Relaxed structures: Pm-3m FeCo(110) on P-6m2 MoP(0001)

4 cells of FeCo(110) on 5 of MoP(0001), with [001] along [1-100]; the film is strained by +0.9% and −1.1% in the plane and +0.1% along its normal. The learned potential PET-MAD placed the film on the substrate, for up to three pairs of terminations. DFT then relaxed up to 6 Å on each side of the interface, with the rest of the substrate held and the rest of the film rigid, and the same atoms of each slab alone.

The interface (24 Co, 24 Fe, 20 Mo and 20 P atoms), relaxed in r2SCAN+rVV10:
88
Lattice="0 5.5932 0 -8.073 -2.7966 0 0 0 38.4" pbc="T T F"
P -8.072 -0.935 7.589
P -4.843 -0.935 7.589
P -6.458 1.862 7.589
P -3.228 1.862 7.589
P -1.614 4.659 7.589
Mo -6.459 -0.003 9.18
Mo -3.23 -0.003 9.18
Mo -4.844 2.793 9.18
Mo -1.615 2.793 9.18
Mo 0 5.59 9.18
P -4.844 -0.932 10.768
P -6.458 1.864 10.768
P -3.229 1.864 10.768
P 0 1.864 10.768
P -1.615 4.661 10.768
Mo -6.458 0 12.363
Mo -3.229 0 12.363
Mo 0 0 12.363
Mo -4.844 2.797 12.363
Mo -1.615 2.797 12.363
P -4.839 -0.929 13.952
P -6.468 1.865 13.953
P -3.235 1.869 13.95
P 0 1.861 13.952
P -1.609 4.664 13.953
Mo -6.452 0.004 15.527
Mo -3.212 -0.003 15.529
Mo -4.868 2.793 15.526
Mo -1.621 2.803 15.528
Mo -0.002 5.579 15.547
P -4.799 -0.924 17.122
P -3.278 1.881 17.106
P -0.003 1.886 17.096
P -6.487 1.833 17.231
P -1.596 4.632 17.24
Mo -8.071 -2.632 18.721
Mo -6.429 -0.172 18.66
Mo -3.226 0.09 18.671
Mo -1.65 2.613 18.662
Mo -4.852 2.85 18.669
Fe -6.072 -2.024 20.824
Fe -1.939 0.766 20.823
Fe -5.995 0.868 20.849
Co -4.08 -0.677 20.867
Co -8.045 -0.629 20.85
Co -3.92 2.124 20.858
Fe -2.002 3.667 20.857
Co -8.035 2.125 20.997
Fe -4.001 0.744 22.843
Fe -4.013 3.538 22.844
Fe -8.043 -2.025 22.854
Co -6.028 -0.633 22.861
Co -1.995 -0.628 22.889
Fe -8.044 0.731 22.884
Co -6.017 2.168 22.888
Co -1.986 2.163 22.863
Fe -6.025 -2.04 24.864
Co -8.045 -0.646 24.88
Co -4.01 -0.645 24.864
Fe -6.022 0.753 24.861
Fe -1.988 0.756 24.865
Co -8.044 2.156 24.87
Co -4.007 2.151 24.865
Fe -1.993 3.55 24.863
Fe -8.048 -2.044 26.865
Co -6.03 -0.645 26.865
Co -1.994 -0.645 26.865
Fe -8.048 0.753 26.865
Fe -4.012 0.753 26.865
Co -6.03 2.151 26.865
Co -1.994 2.151 26.865
Fe -4.012 3.55 26.865
Fe -6.03 -2.044 28.867
Co -8.048 -0.645 28.867
Co -4.012 -0.645 28.867
Fe -6.03 0.753 28.867
Fe -1.994 0.753 28.867
Co -8.048 2.151 28.867
Co -4.012 2.151 28.867
Fe -1.994 3.55 28.867
Fe -8.048 -2.044 30.869
Co -6.03 -0.645 30.869
Co -1.994 -0.645 30.869
Fe -8.048 0.753 30.869
Fe -4.012 0.753 30.869
Co -6.03 2.151 30.869
Co -1.994 2.151 30.869
Fe -4.012 3.55 30.869

The strained slab of Pm-3m FeCo(110) alone (24 Co and 24 Fe atoms), relaxed in r2SCAN+rVV10:
48
Lattice="0 5.5932 0 -8.073 -2.7966 0 0 0 23.04" pbc="T T F"
Fe -5.988 0.689 6.503
Fe -1.952 0.689 6.503
Fe -5.988 3.486 6.503
Fe -1.952 3.486 6.503
Co -8.007 -0.709 6.583
Co -3.97 -0.709 6.583
Co -8.007 2.087 6.583
Co -3.97 2.087 6.583
Fe -8.006 -2.107 8.495
Co -5.987 -0.709 8.515
Fe -8.006 0.689 8.495
Fe -3.969 0.689 8.495
Co -5.987 2.087 8.515
Co -1.951 2.087 8.515
Fe -3.969 3.486 8.495
Co -1.951 4.884 8.515
Co -8.008 -0.709 10.522
Co -3.971 -0.709 10.522
Fe -5.989 0.689 10.517
Fe -1.953 0.689 10.517
Co -8.008 2.087 10.522
Co -3.971 2.087 10.522
Fe -5.989 3.486 10.517
Fe -1.953 3.486 10.517
Fe -8.007 -2.107 12.521
Co -5.989 -0.709 12.521
Fe -8.007 0.689 12.521
Fe -3.971 0.689 12.521
Co -5.989 2.087 12.521
Co -1.952 2.087 12.521
Fe -3.971 3.486 12.521
Co -1.952 4.884 12.521
Co -8.007 -0.709 14.522
Co -3.971 -0.709 14.522
Fe -5.989 0.689 14.522
Fe -1.952 0.689 14.522
Co -8.007 2.087 14.522
Co -3.971 2.087 14.522
Fe -5.989 3.486 14.522
Fe -1.952 3.486 14.522
Fe -8.007 -2.107 16.524
Co -5.989 -0.709 16.524
Fe -8.007 0.689 16.524
Fe -3.971 0.689 16.524
Co -5.989 2.087 16.524
Co -1.952 2.087 16.524
Fe -3.971 3.486 16.524
Co -1.952 4.884 16.524
